Relaxed structures from a DFT study of the reaction O-H* + Si(nPr)Cl3 → O-Si(nPr)Cl2* + HCl (first ligand exchange) on hydroxylated α-Al2O3(0001), with 15.3 bridging OH per nm²

They can include metastable forms and reference structures, such as a clean host or a free molecule. Learned potentials proposed many of the starting structures, and made any amorphous part.

A slab (Al49C3Cl3H28O84Si), relaxed in r2SCAN+rVV10 with the first 35 atoms held:
168
Lattice="12.5758 0 0 -6.2879 10.891 0 0 0 27.5" pbc="T T F"
Al 0.001 0 6
Al 8.085 1.556 6
Al 3.594 3.112 6
Al -0.897 4.668 6
Al 7.187 6.224 6
Al 2.696 7.78 6
Al -1.796 9.335 6
O 11.002 0.59 6.137
O 1.299 1.069 6.137
O 3.871 1.453 6.137
O 6.511 2.146 6.137
O 9.383 2.625 6.137
O -0.621 3.009 6.137
O 2.019 3.702 6.137
O 4.892 4.181 6.137
O 7.464 4.565 6.137
O -2.472 5.258 6.137
O 0.401 5.737 6.137
O 2.972 6.121 6.137
O 5.612 6.814 6.137
O -4.091 7.293 6.137
O -1.519 7.677 6.137
O 1.121 8.369 6.137
O 3.994 8.848 6.137
O 6.565 9.233 6.137
O -3.37 9.925 6.137
O -0.498 10.404 6.137
O 2.074 10.789 6.137
Al 5.391 1.038 7.002
Al 0.899 2.594 7.002
Al 8.984 4.149 7.002
Al 4.492 5.705 7.002
Al 0.001 7.261 7.002
Al -4.491 8.817 7.002
Al 3.594 10.373 7.002
Al 2.696 0.519 7.281
Al 10.78 2.075 7.281
Al 6.289 3.631 7.281
Al 1.797 5.187 7.281
Al -2.694 6.743 7.281
Al 5.39 8.299 7.281
Al 0.899 9.854 7.281
O 4.275 0.065 8.28
O 6.788 0.559 8.277
O 9.598 0.933 8.279
O -0.216 1.621 8.28
O 2.297 2.115 8.276
O 5.107 2.489 8.279
O 7.868 3.177 8.281
O 10.381 3.671 8.278
O 0.614 4.045 8.277
O 3.378 4.734 8.28
O 5.891 5.227 8.279
O 8.699 5.6 8.278
O -1.115 6.289 8.28
O 1.4 6.782 8.278
O 4.208 7.156 8.28
O 6.969 7.844 8.282
O -3.093 8.338 8.278
O -0.284 8.712 8.279
O 2.479 9.401 8.28
O 4.992 9.894 8.277
O -4.775 10.267 8.279
Al 3.593 3.11 9.15
Al 2.696 7.779 9.149
Al 0.002 0 9.15
Al 8.085 1.554 9.151
Al -0.897 4.666 9.151
Al 7.189 6.222 9.15
Al -1.796 9.334 9.151
Al 5.387 1.038 9.611
Al 0.896 2.595 9.611
Al 8.981 4.149 9.612
Al 4.488 5.705 9.611
Al -0.003 7.261 9.611
Al -4.494 8.818 9.612
Al 3.591 10.374 9.611
O 8.36 0.119 10.464
O 11.186 0.478 10.466
O 1.112 0.964 10.464
O 3.867 1.677 10.46
O 6.695 2.032 10.467
O 9.197 2.519 10.466
O -0.624 3.232 10.461
O 2.206 3.592 10.462
O 4.707 4.078 10.468
O 7.462 4.788 10.465
O -2.289 5.145 10.468
O 0.212 5.631 10.463
O 2.972 6.343 10.466
O 5.793 6.698 10.475
O 8.298 7.186 10.465
O -1.52 7.901 10.464
O 1.305 8.259 10.465
O 3.807 8.744 10.466
O 6.563 9.456 10.464
O -3.188 9.813 10.468
O -0.684 10.3 10.466
Al 2.696 0.519 11.39
Al 10.781 2.074 11.386
Al 6.29 3.627 11.385
Al 1.793 5.183 11.387
Al -2.691 6.741 11.387
Al 5.391 8.297 11.386
Al 0.899 9.852 11.387
Al 12.554 0.022 11.72
Al 8.063 1.574 11.722
Al 3.572 3.132 11.719
Al -0.919 4.687 11.723
Al 7.167 6.242 11.721
Al 2.671 7.796 11.718
Al -1.819 9.358 11.723
O 6.94 0.443 12.61
O 9.605 1.098 12.566
O -0.423 1.542 12.627
O 2.438 2.005 12.596
H 0.33 2.158 12.645
O 5.116 2.655 12.559
O 7.666 3.097 12.627
O -2.045 3.555 12.609
H 8.426 3.704 12.642
O 0.624 4.208 12.557
O 3.174 4.654 12.63
O 6.054 5.107 12.628
H 3.918 5.279 12.625
O 8.708 5.767 12.569
O -1.32 6.209 12.628
O 1.538 6.669 12.595
H -0.564 6.82 12.647
O 4.211 7.329 12.583
O 6.77 7.768 12.62
O -2.943 8.223 12.609
H 7.522 8.384 12.638
O -0.278 8.88 12.568
O 2.274 9.317 12.631
O 5.14 9.78 12.61
H 3.024 9.937 12.644
O -4.77 10.436 12.57
O -2.223 10.878 12.628
H 4.814 0.607 12.652
H 7.333 0.158 13.439
H -1.653 3.273 13.439
H 6.501 4.78 13.413
H -2.549 7.941 13.438
H 5.53 9.517 13.447
H 9.777 1.349 13.473
H 2.794 1.757 13.452
H 5.268 2.879 13.477
H 0.811 4.423 13.471
H 8.879 6.024 13.474
H 1.866 6.395 13.454
H 4.327 7.691 13.462
H -0.111 9.138 13.474
H -4.599 10.697 13.474
H 4.715 5.644 14.658
H 5.972 7.954 14.849
H 3.463 7.609 15.43
C 4.586 5.788 15.736
Cl 3.708 2.691 15.766
Cl 1.415 5.133 15.766
C 5.53 8.131 15.836
H 5.291 9.192 15.937
C 4.294 7.262 16.055
H 5.527 5.48 16.212
Si 3.313 4.612 16.354
H 6.299 7.893 16.575
H 3.952 7.371 17.089
Cl 3.291 4.617 18.399

A slab (Al49C3Cl3H28O84Si), relaxed in r2SCAN+rVV10 with the first 35 atoms held:
168
Lattice="12.5758 0 0 -6.2879 10.891 0 0 0 27.5" pbc="T T F"
Al 0.001 0 6
Al 8.085 1.556 6
Al 3.594 3.112 6
Al -0.897 4.668 6
Al 7.187 6.224 6
Al 2.696 7.78 6
Al -1.796 9.335 6
O 11.002 0.59 6.137
O 1.299 1.069 6.137
O 3.871 1.453 6.137
O 6.511 2.146 6.137
O 9.383 2.625 6.137
O -0.621 3.009 6.137
O 2.019 3.702 6.137
O 4.892 4.181 6.137
O 7.464 4.565 6.137
O -2.472 5.258 6.137
O 0.401 5.737 6.137
O 2.972 6.121 6.137
O 5.612 6.814 6.137
O -4.091 7.293 6.137
O -1.519 7.677 6.137
O 1.121 8.369 6.137
O 3.994 8.848 6.137
O 6.565 9.233 6.137
O -3.37 9.925 6.137
O -0.498 10.404 6.137
O 2.074 10.789 6.137
Al 5.391 1.038 7.002
Al 0.899 2.594 7.002
Al 8.984 4.149 7.002
Al 4.492 5.705 7.002
Al 0.001 7.261 7.002
Al -4.491 8.817 7.002
Al 3.594 10.373 7.002
Al 2.695 0.519 7.28
Al 10.78 2.075 7.281
Al 6.289 3.631 7.281
Al 1.797 5.187 7.281
Al -2.694 6.742 7.28
Al 5.391 8.298 7.281
Al 0.899 9.855 7.28
O 4.275 0.066 8.279
O 6.789 0.56 8.277
O 9.598 0.933 8.279
O -0.217 1.621 8.281
O 2.297 2.115 8.278
O 5.106 2.489 8.279
O 7.868 3.177 8.28
O 10.382 3.67 8.278
O 0.615 4.044 8.278
O 3.377 4.733 8.281
O 5.89 5.227 8.278
O 8.699 5.6 8.279
O -1.114 6.289 8.279
O 1.399 6.783 8.278
O 4.208 7.156 8.279
O 6.97 7.845 8.28
O -3.093 8.338 8.277
O -0.283 8.712 8.278
O 2.478 9.4 8.281
O 4.992 9.894 8.278
O -4.775 10.268 8.278
Al 2.696 7.778 9.149
Al -1.795 9.334 9.148
Al 8.086 1.555 9.151
Al 3.594 3.11 9.151
Al -0.898 4.666 9.151
Al 7.188 6.222 9.151
Al -6.286 10.889 9.151
Al 5.387 1.039 9.611
Al 0.895 2.594 9.612
Al 8.98 4.15 9.612
Al 4.49 5.705 9.611
Al -0.004 7.261 9.611
Al -4.493 8.817 9.611
Al 3.591 10.374 9.611
O 8.36 0.12 10.464
O 11.185 0.477 10.471
O 1.112 0.964 10.466
O 3.868 1.677 10.463
O 6.694 2.034 10.468
O 9.197 2.52 10.467
O -0.623 3.232 10.464
O 2.202 3.59 10.468
O 4.705 4.076 10.466
O 7.461 4.788 10.464
O -2.288 5.145 10.467
O 0.214 5.633 10.464
O 2.97 6.344 10.463
O 5.796 6.701 10.468
O 8.298 7.187 10.466
O -1.523 7.9 10.46
O 1.303 8.255 10.471
O 3.807 8.744 10.466
O 6.564 9.456 10.462
O -3.187 9.813 10.465
O -0.686 10.3 10.462
Al 2.697 0.517 11.388
Al 10.781 2.074 11.389
Al 6.288 3.629 11.388
Al 1.795 5.184 11.384
Al -2.694 6.74 11.389
Al 5.394 8.297 11.384
Al 0.895 9.853 11.384
Al 12.556 0.022 11.723
Al 8.062 1.577 11.722
Al 3.57 3.131 11.723
Al -0.92 4.689 11.722
Al 7.165 6.243 11.723
Al 2.676 7.796 11.718
Al -1.821 9.352 11.716
O 6.937 0.444 12.61
O 9.603 1.099 12.571
O -0.423 1.541 12.629
O 2.446 1.999 12.608
O 5.112 2.655 12.568
O 7.661 3.097 12.629
O -2.044 3.555 12.61
O 0.621 4.217 12.57
O 3.172 4.656 12.626
O 6.039 5.111 12.61
H 3.929 5.266 12.645
O 8.705 5.765 12.568
O -1.323 6.209 12.623
O 1.557 6.668 12.621
O 4.217 7.325 12.569
O 6.765 7.765 12.627
O -2.942 8.221 12.609
H 7.522 8.376 12.649
O -0.276 8.884 12.565
O 2.279 9.326 12.621
O 5.148 9.776 12.615
H 3.029 9.945 12.619
O -4.768 10.434 12.567
O -2.219 10.872 12.627
H 4.821 0.596 12.654
H 0.328 2.158 12.656
H 8.413 3.714 12.651
H -0.575 6.827 12.66
H 7.333 0.155 13.436
H 2.833 1.72 13.441
H -1.651 3.281 13.442
H 6.431 4.827 13.438
H 1.968 6.333 13.423
H -2.546 7.945 13.44
H 5.567 9.48 13.427
H 9.765 1.375 13.473
H 5.279 2.909 13.475
H 0.77 4.505 13.471
H 8.879 6.021 13.473
H 4.394 7.578 13.474
H -0.182 9.177 13.472
H -4.598 10.688 13.474
H 2.006 8.317 14.708
H 3.68 10.307 14.722
H 1.347 10.467 15.696
Cl 0.32 5.664 15.831
C 1.986 8.411 15.802
Cl -1.217 8.617 15.777
C 3.503 10.436 15.791
H 9.874 0.608 16.029
H 2.824 7.823 16.198
C 2.138 9.888 16.187
H 4.299 9.917 16.33
Si 0.45 7.614 16.431
H 1.983 10.019 17.262
Cl 0.396 7.631 18.472

A slab (Al49C3Cl3H28O84Si), relaxed in r2SCAN+rVV10 with the first 35 atoms held:
168
Lattice="12.5758 0 0 -6.2879 10.891 0 0 0 27.5" pbc="T T F"
Al 0.001 0 6
Al 8.085 1.556 6
Al 3.594 3.112 6
Al -0.897 4.668 6
Al 7.187 6.224 6
Al 2.696 7.78 6
Al -1.796 9.335 6
O 11.002 0.59 6.137
O 1.299 1.069 6.137
O 3.871 1.453 6.137
O 6.511 2.146 6.137
O 9.383 2.625 6.137
O -0.621 3.009 6.137
O 2.019 3.702 6.137
O 4.892 4.181 6.137
O 7.464 4.565 6.137
O -2.472 5.258 6.137
O 0.401 5.737 6.137
O 2.972 6.121 6.137
O 5.612 6.814 6.137
O -4.091 7.293 6.137
O -1.519 7.677 6.137
O 1.121 8.369 6.137
O 3.994 8.848 6.137
O 6.565 9.233 6.137
O -3.37 9.925 6.137
O -0.498 10.404 6.137
O 2.074 10.789 6.137
Al 5.391 1.038 7.002
Al 0.899 2.594 7.002
Al 8.984 4.149 7.002
Al 4.492 5.705 7.002
Al 0.001 7.261 7.002
Al -4.491 8.817 7.002
Al 3.594 10.373 7.002
Al 2.696 0.519 7.281
Al 10.78 2.075 7.281
Al 6.289 3.631 7.28
Al 1.797 5.187 7.28
Al -2.694 6.743 7.281
Al 5.39 8.299 7.28
Al 0.899 9.854 7.28
O 4.275 0.065 8.28
O 6.789 0.559 8.277
O 9.598 0.933 8.278
O -0.216 1.621 8.281
O 2.297 2.115 8.277
O 5.106 2.489 8.278
O 7.869 3.177 8.279
O 10.382 3.671 8.278
O 0.615 4.045 8.279
O 3.377 4.733 8.281
O 5.89 5.227 8.278
O 8.7 5.6 8.278
O -1.114 6.289 8.28
O 1.4 6.782 8.278
O 4.208 7.156 8.279
O 6.969 7.844 8.281
O -3.093 8.338 8.278
O -0.283 8.712 8.279
O 2.479 9.401 8.279
O 4.992 9.895 8.277
O -4.775 10.268 8.279
Al 8.085 1.555 9.149
Al 2.697 7.779 9.148
Al 0.002 -0.001 9.151
Al 3.594 3.11 9.151
Al -0.897 4.666 9.151
Al 7.189 6.222 9.151
Al -1.795 9.334 9.151
Al 5.387 1.038 9.611
Al 0.896 2.594 9.612
Al 8.98 4.15 9.611
Al 4.489 5.705 9.61
Al -0.003 7.262 9.611
Al -4.493 8.817 9.611
Al 3.591 10.375 9.61
O 8.36 0.12 10.463
O 11.185 0.479 10.469
O 1.112 0.965 10.467
O 3.866 1.675 10.46
O 6.696 2.033 10.463
O 9.198 2.52 10.464
O -0.622 3.233 10.464
O 2.203 3.589 10.467
O 4.705 4.077 10.467
O 7.46 4.788 10.461
O -2.288 5.145 10.468
O 0.215 5.633 10.466
O 2.973 6.345 10.466
O 5.792 6.699 10.474
O 8.297 7.187 10.465
O -1.521 7.9 10.463
O 1.305 8.257 10.467
O 3.808 8.746 10.463
O 6.563 9.457 10.463
O -3.187 9.813 10.467
O -0.684 10.298 10.465
Al 2.697 0.517 11.389
Al 10.78 2.074 11.388
Al 6.289 3.627 11.386
Al 1.797 5.184 11.385
Al -2.694 6.741 11.388
Al 5.393 8.299 11.385
Al 0.898 9.853 11.387
Al 12.554 0.024 11.722
Al 8.062 1.575 11.718
Al 3.573 3.128 11.722
Al -0.921 4.688 11.722
Al 7.165 6.241 11.722
Al 2.672 7.8 11.714
Al -1.818 9.355 11.722
O 6.936 0.442 12.604
H 4.821 0.602 12.646
O 9.601 1.101 12.57
O -0.423 1.543 12.628
O 2.448 2 12.611
O 5.116 2.654 12.556
O 7.663 3.094 12.623
O -2.046 3.556 12.61
O 0.621 4.213 12.569
O 3.172 4.653 12.625
O 6.052 5.106 12.625
H 3.927 5.264 12.628
O 8.707 5.767 12.565
O -1.32 6.209 12.628
O 1.553 6.667 12.612
O 4.211 7.34 12.585
O 6.769 7.768 12.621
O -2.943 8.223 12.609
H 7.524 8.381 12.64
O -0.276 8.876 12.566
O 2.274 9.32 12.629
O 5.145 9.78 12.615
H 3.02 9.944 12.648
O -4.769 10.435 12.568
O -2.218 10.876 12.625
H 0.33 2.158 12.651
H 8.418 3.706 12.652
H -0.569 6.826 12.65
H 7.318 0.17 13.441
H 2.84 1.726 13.444
H -1.653 3.274 13.44
H 6.505 4.791 13.414
H 1.964 6.379 13.431
H -2.552 7.936 13.438
H 5.548 9.514 13.445
H 9.75 1.383 13.472
H 5.287 2.856 13.477
H 0.782 4.481 13.473
H 8.861 6.014 13.476
H 4.318 7.734 13.451
H -0.109 9.131 13.473
H -4.599 10.691 13.474
H 4.65 5.871 14.542
H 6.119 7.958 14.972
H 3.589 7.923 15.485
C 4.363 5.927 15.599
H 3.366 5.474 15.665
Cl 7.444 4.927 15.881
Cl 4.926 2.833 16.044
C 5.686 8.085 15.969
C 4.336 7.383 16.079
H 5.588 9.152 16.182
Si 5.488 4.759 16.476
H 6.404 7.677 16.684
H 3.978 7.425 17.112
Cl 5.427 5.004 18.5

A slab (Al49C3Cl3H28O84Si), relaxed in r2SCAN+rVV10 with the first 35 atoms held:
168
Lattice="12.5758 0 0 -6.2879 10.891 0 0 0 27.5" pbc="T T F"
Al 0.001 0 6
Al 8.085 1.556 6
Al 3.594 3.112 6
Al -0.897 4.668 6
Al 7.187 6.224 6
Al 2.696 7.78 6
Al -1.796 9.335 6
O 11.002 0.59 6.137
O 1.299 1.069 6.137
O 3.871 1.453 6.137
O 6.511 2.146 6.137
O 9.383 2.625 6.137
O -0.621 3.009 6.137
O 2.019 3.702 6.137
O 4.892 4.181 6.137
O 7.464 4.565 6.137
O -2.472 5.258 6.137
O 0.401 5.737 6.137
O 2.972 6.121 6.137
O 5.612 6.814 6.137
O -4.091 7.293 6.137
O -1.519 7.677 6.137
O 1.121 8.369 6.137
O 3.994 8.848 6.137
O 6.565 9.233 6.137
O -3.37 9.925 6.137
O -0.498 10.404 6.137
O 2.074 10.788 6.137
Al 5.39 1.038 7.002
Al 0.899 2.594 7.002
Al 8.984 4.149 7.002
Al 4.492 5.705 7.002
Al 0.001 7.261 7.002
Al -4.49 8.817 7.002
Al 3.594 10.373 7.002
Al 2.696 0.519 7.281
Al 10.78 2.075 7.281
Al 6.289 3.631 7.281
Al 1.797 5.187 7.281
Al -2.694 6.743 7.281
Al 5.391 8.298 7.281
Al 0.898 9.854 7.281
O 4.275 0.065 8.28
O 6.79 0.559 8.278
O 9.598 0.933 8.28
O -0.217 1.621 8.282
O 2.297 2.115 8.278
O 5.106 2.489 8.279
O 7.869 3.177 8.28
O 10.382 3.671 8.278
O 0.615 4.044 8.278
O 3.377 4.733 8.28
O 5.89 5.227 8.278
O 8.699 5.601 8.28
O -1.115 6.289 8.28
O 1.399 6.782 8.277
O 4.208 7.157 8.279
O 6.971 7.845 8.28
O -3.092 8.339 8.278
O -0.283 8.712 8.278
O 2.479 9.402 8.28
O 4.992 9.895 8.279
O -4.774 10.268 8.278
Al 2.695 7.778 9.149
Al -6.286 10.889 9.15
Al 8.085 1.556 9.151
Al 3.595 3.111 9.152
Al -0.896 4.667 9.151
Al 7.187 6.222 9.152
Al -1.794 9.334 9.152
Al 5.387 1.038 9.612
Al 0.897 2.595 9.611
Al 8.98 4.151 9.611
Al 4.489 5.706 9.611
Al -0.002 7.262 9.612
Al -4.492 8.817 9.611
Al 3.59 10.373 9.61
O 8.363 0.121 10.468
O 11.182 0.476 10.475
O 1.112 0.964 10.465
O 3.869 1.677 10.464
O 6.695 2.035 10.466
O 9.197 2.521 10.467
O -0.623 3.232 10.464
O 2.202 3.59 10.468
O 4.705 4.077 10.466
O 7.461 4.788 10.464
O -2.289 5.145 10.469
O 0.213 5.631 10.464
O 2.969 6.344 10.459
O 5.798 6.701 10.466
O 8.298 7.188 10.468
O -1.522 7.899 10.462
O 1.307 8.26 10.462
O 3.808 8.745 10.465
O 6.564 9.456 10.462
O -3.186 9.813 10.469
O -0.685 10.298 10.464
Al 2.698 0.518 11.386
Al 10.78 2.075 11.385
Al 6.288 3.629 11.387
Al 1.798 5.187 11.39
Al -2.693 6.742 11.387
Al 5.391 8.296 11.382
Al 0.896 9.851 11.389
Al 12.557 0.019 11.719
Al 8.06 1.574 11.721
Al 3.57 3.134 11.724
Al -0.92 4.69 11.721
Al 7.165 6.243 11.723
Al 2.674 7.798 11.717
Al -1.817 9.355 11.725
O 6.93 0.444 12.598
H 4.826 0.597 12.65
O 9.6 1.108 12.587
O -0.418 1.545 12.622
O 2.445 1.999 12.609
H 0.336 2.159 12.64
O 5.111 2.658 12.569
O 7.662 3.096 12.629
O -2.039 3.554 12.616
H 8.411 3.716 12.649
O 0.62 4.212 12.57
O 3.167 4.655 12.628
O 6.04 5.111 12.61
O 8.707 5.765 12.568
O -1.321 6.211 12.626
O 1.539 6.673 12.593
H -0.567 6.826 12.644
O 4.218 7.323 12.556
O 6.767 7.767 12.63
O -2.942 8.222 12.612
H 7.527 8.374 12.645
O -0.274 8.876 12.559
O 2.278 9.32 12.629
O 5.154 9.775 12.622
H 3.025 9.942 12.622
O -4.766 10.434 12.566
O -2.219 10.877 12.628
H 3.916 5.275 12.653
H 2.838 1.713 13.437
H -1.617 3.271 13.432
H 6.432 4.828 13.439
H -2.544 7.937 13.438
H 5.599 9.443 13.407
H 7.266 0.171 13.455
H 9.719 1.472 13.465
H 5.276 2.916 13.475
H 0.793 4.476 13.473
H 8.876 6.022 13.473
H 1.892 6.428 13.451
H 4.368 7.545 13.474
H -0.085 9.091 13.473
H -4.593 10.68 13.474
H 3.701 10.407 14.658
H -0.154 0.496 14.77
H 5.524 9.016 15.558
Cl 2.876 7.224 15.731
C 3.807 10.314 15.745
C -0.059 0.156 15.805
Cl 0.639 9.714 15.802
H -5.318 10.728 15.985
C 5.246 9.922 16.11
H 9.846 0.4 16.18
H -0.254 1.018 16.448
Si 2.529 9.143 16.361
H 5.309 9.656 17.17
Cl 2.538 9.094 18.405

A slab (Al49H21O84), relaxed in r2SCAN+rVV10 with the first 35 atoms held:
154
Lattice="12.5758 0 0 -6.2879 10.891 0 0 0 27.5" pbc="T T F"
Al 0.001 0 6
Al 8.085 1.556 6
Al 3.594 3.112 6
Al -0.897 4.668 6
Al 7.187 6.224 6
Al 2.696 7.78 6
Al -1.796 9.335 6
O 11.002 0.59 6.137
O 1.299 1.069 6.137
O 3.871 1.453 6.137
O 6.511 2.146 6.137
O 9.383 2.625 6.137
O -0.621 3.009 6.137
O 2.019 3.702 6.137
O 4.892 4.181 6.137
O 7.464 4.565 6.137
O -2.472 5.258 6.137
O 0.401 5.737 6.137
O 2.972 6.121 6.137
O 5.612 6.814 6.137
O -4.091 7.293 6.137
O -1.519 7.677 6.137
O 1.121 8.369 6.137
O 3.994 8.848 6.137
O 6.565 9.233 6.137
O -3.37 9.925 6.137
O -0.498 10.404 6.137
O 2.074 10.788 6.137
Al 5.39 1.038 7.002
Al 0.899 2.594 7.002
Al 8.984 4.149 7.002
Al 4.492 5.705 7.002
Al 0.001 7.261 7.002
Al -4.49 8.817 7.002
Al 3.594 10.373 7.002
Al 2.695 0.518 7.28
Al 10.78 2.075 7.281
Al 6.29 3.631 7.28
Al 1.796 5.188 7.281
Al -2.693 6.742 7.281
Al 5.39 8.298 7.28
Al 0.899 9.854 7.281
O 4.273 0.068 8.283
O 6.787 0.56 8.278
O 9.598 0.933 8.279
O -0.216 1.62 8.28
O 2.296 2.115 8.28
O 5.104 2.488 8.28
O 7.87 3.176 8.281
O 10.385 3.669 8.279
O 0.614 4.044 8.28
O 3.376 4.734 8.279
O 5.892 5.226 8.276
O 8.702 5.599 8.278
O -1.115 6.291 8.28
O 1.399 6.784 8.277
O 4.21 7.157 8.278
O 6.972 7.843 8.281
O -3.092 8.34 8.278
O -0.284 8.715 8.278
O 2.48 9.401 8.281
O 4.992 9.893 8.277
O -4.776 10.268 8.28
Al 3.592 3.115 9.146
Al 7.191 6.218 9.15
Al 6.287 10.889 9.146
Al 8.086 1.554 9.151
Al -0.897 4.67 9.159
Al 2.696 7.778 9.155
Al -1.794 9.334 9.152
Al 5.385 1.041 9.612
Al 0.896 2.597 9.609
Al 8.988 4.147 9.613
Al 4.49 5.709 9.608
Al -0.001 7.265 9.614
Al -4.492 8.812 9.61
Al 3.587 10.37 9.611
O 8.358 0.122 10.463
O 11.183 0.47 10.467
O 1.105 0.964 10.471
O 3.86 1.683 10.472
O 6.693 2.035 10.467
O 9.2 2.518 10.469
O -0.617 3.218 10.472
O 2.2 3.597 10.472
O 4.712 4.075 10.456
O 7.467 4.785 10.461
O -2.28 5.135 10.469
O 0.212 5.632 10.461
O 2.973 6.353 10.456
O 5.802 6.695 10.465
O 8.305 7.184 10.466
O -1.521 7.907 10.462
O 1.306 8.266 10.465
O 3.81 8.743 10.467
O 6.561 9.447 10.461
O -3.191 9.816 10.467
O -0.691 10.306 10.469
Al 2.685 0.521 11.372
Al 10.784 2.067 11.39
Al 6.295 3.628 11.385
Al 1.799 5.219 11.395
Al -2.678 6.734 11.384
Al 5.391 8.278 11.386
Al 0.896 9.856 11.39
Al 8.066 1.575 11.721
Al 3.584 3.155 11.707
Al -0.89 4.671 11.74
Al 7.177 6.236 11.72
Al 2.678 7.811 11.733
Al -1.827 9.366 11.727
Al 6.249 10.871 11.713
O 4.043 0.013 12.623
O 6.934 0.452 12.608
H 4.799 0.624 12.647
O 9.606 1.097 12.57
O -0.437 1.484 12.649
O 2.391 2.062 12.618
O 5.103 2.654 12.569
O 7.664 3.096 12.627
O -2.014 3.538 12.62
H 8.411 3.717 12.649
O 0.651 4.336 12.634
O 3.189 4.671 12.605
O 6.047 5.107 12.605
H 3.932 5.296 12.639
O 8.718 5.758 12.564
O -1.315 6.207 12.612
O 1.53 6.702 12.578
H -0.548 6.803 12.647
O 4.219 7.31 12.561
O 6.772 7.755 12.627
O -2.942 8.224 12.614
H 7.531 8.361 12.643
O -0.287 8.899 12.57
O 2.272 9.333 12.629
O 5.135 9.749 12.608
O -4.768 10.445 12.554
H 0.398 1.967 12.661
H 3.018 9.955 12.651
H 1.081 3.514 12.883
H 7.32 0.167 13.439
H 2.775 1.769 13.45
H 6.435 4.826 13.438
H 1.758 6.338 13.435
H -2.531 7.927 13.431
H 5.52 9.47 13.441
H 9.766 1.369 13.473
H 5.267 2.926 13.471
H -1.62 3.284 13.457
H 8.894 6.006 13.471
H 4.384 7.538 13.475
H -0.106 9.129 13.48
H -4.575 10.618 13.475

A slab (Al49C3Cl2H27O84Si), relaxed in r2SCAN+rVV10 with the first 35 atoms held:
166
Lattice="12.5758 0 0 -6.2879 10.891 0 0 0 27.5" pbc="T T F"
Al 0.001 0 6
Al 8.085 1.556 6
Al 3.594 3.112 6
Al -0.897 4.668 6
Al 7.187 6.224 6
Al 2.696 7.78 6
Al -1.796 9.335 6
O 11.002 0.59 6.137
O 1.299 1.069 6.137
O 3.871 1.453 6.137
O 6.511 2.146 6.137
O 9.383 2.625 6.137
O -0.621 3.009 6.137
O 2.019 3.702 6.137
O 4.892 4.181 6.137
O 7.464 4.565 6.137
O -2.472 5.258 6.137
O 0.401 5.737 6.137
O 2.972 6.121 6.137
O 5.612 6.814 6.137
O -4.091 7.293 6.137
O -1.519 7.677 6.137
O 1.121 8.369 6.137
O 3.994 8.848 6.137
O 6.565 9.233 6.137
O -3.37 9.925 6.137
O -0.498 10.404 6.137
O 2.074 10.789 6.137
Al 5.391 1.038 7.002
Al 0.899 2.594 7.002
Al 8.984 4.149 7.002
Al 4.492 5.705 7.002
Al 0.001 7.261 7.002
Al -4.491 8.817 7.002
Al 3.594 10.373 7.002
Al 2.696 0.518 7.278
Al 10.779 2.074 7.28
Al 6.29 3.631 7.28
Al 1.798 5.188 7.281
Al -2.694 6.743 7.28
Al 5.39 8.299 7.284
Al 0.9 9.855 7.28
O 4.277 0.067 8.276
O 6.791 0.563 8.276
O 9.599 0.933 8.278
O -0.215 1.62 8.28
O 2.298 2.113 8.274
O 5.108 2.49 8.277
O 7.87 3.178 8.28
O 10.382 3.67 8.274
O 0.617 4.046 8.28
O 3.374 4.735 8.287
O 5.888 5.225 8.276
O 8.7 5.6 8.275
O -1.109 6.287 8.28
O 1.403 6.784 8.285
O 4.199 7.15 8.294
O 6.969 7.845 8.276
O -3.09 8.341 8.272
O -0.277 8.712 8.279
O 2.474 9.402 8.283
O 4.991 9.894 8.276
O -4.775 10.269 8.276
Al 3.596 3.106 9.141
Al -0.898 4.664 9.145
Al 7.185 6.222 9.145
Al -1.792 9.336 9.145
Al 8.09 1.557 9.154
Al 2.691 7.788 9.168
Al 6.288 10.886 9.155
Al 5.398 1.038 9.61
Al 0.891 2.583 9.605
Al 8.982 4.151 9.609
Al 4.484 5.708 9.619
Al 0.003 7.266 9.613
Al -4.492 8.822 9.607
Al 3.592 10.374 9.615
O 8.309 7.189 10.449
O -1.523 7.902 10.447
O 8.361 0.124 10.464
O 11.188 0.481 10.468
O 1.115 0.965 10.467
O 3.876 1.674 10.46
O 6.697 2.042 10.469
O 9.2 2.524 10.466
O -0.622 3.239 10.456
O 2.208 3.57 10.457
O 4.701 4.078 10.471
O 7.467 4.793 10.459
O -2.283 5.151 10.457
O 0.229 5.646 10.482
O 2.938 6.322 10.514
O 5.803 6.7 10.458
O 1.313 8.237 10.497
O 3.802 8.74 10.458
O 6.566 9.461 10.456
O -3.184 9.817 10.46
O -0.677 10.301 10.453
Al 2.696 0.516 11.384
Al 10.784 2.077 11.39
Al 6.298 3.646 11.393
Al 1.793 5.129 11.361
Al -2.691 6.752 11.377
Al 5.4 8.302 11.393
Al 0.91 9.853 11.391
Al 12.553 0.016 11.734
Al 8.063 1.582 11.729
Al 3.601 3.111 11.706
Al -0.933 4.699 11.712
Al 7.19 6.26 11.71
Al -1.813 9.362 11.707
Al 2.709 7.784 11.758
O 0.61 4.257 12.549
O -0.27 8.883 12.525
O 6.937 0.445 12.605
H 4.841 0.591 12.643
O 9.607 1.109 12.567
O -0.42 1.547 12.626
O 2.466 2.005 12.622
O 5.13 2.666 12.573
O 7.663 3.11 12.627
O -2.043 3.565 12.604
O 3.181 4.651 12.584
O 6.047 5.148 12.597
O 8.721 5.771 12.558
O -1.323 6.224 12.612
H 4.468 6.422 12.629
H -0.609 6.88 12.629
O 4.268 7.368 12.566
O 6.806 7.786 12.593
O -2.935 8.233 12.598
H 7.56 8.398 12.613
O 2.292 9.327 12.625
O 5.129 9.779 12.591
O -4.76 10.444 12.561
O -2.211 10.881 12.618
H 0.339 2.151 12.655
H 8.418 3.722 12.655
H 3.045 9.943 12.65
O 1.654 6.756 12.932
H 2.873 1.671 13.426
H -1.668 3.295 13.446
H -2.56 7.965 13.441
H 5.422 9.423 13.433
H 7.284 0.162 13.454
H 9.779 1.34 13.48
H 5.316 2.909 13.479
H 0.696 4.474 13.481
H 2.826 4.489 13.462
H 6.407 4.895 13.451
H 8.889 6.031 13.463
H -0.145 9.066 13.458
H -4.598 10.652 13.481
Si 1.774 6.922 14.521
H 4.552 5.924 14.684
H 3.662 8.393 14.71
H 6.11 7.786 15.032
C 3.306 7.575 15.339
Cl 1.484 5.018 15.414
Cl 0.181 7.974 15.38
C 4.424 6.55 15.571
C 5.753 7.22 15.896
H 6.52 6.483 16.145
H 2.995 8.008 16.296
H 4.131 5.882 16.385
H 5.654 7.897 16.748
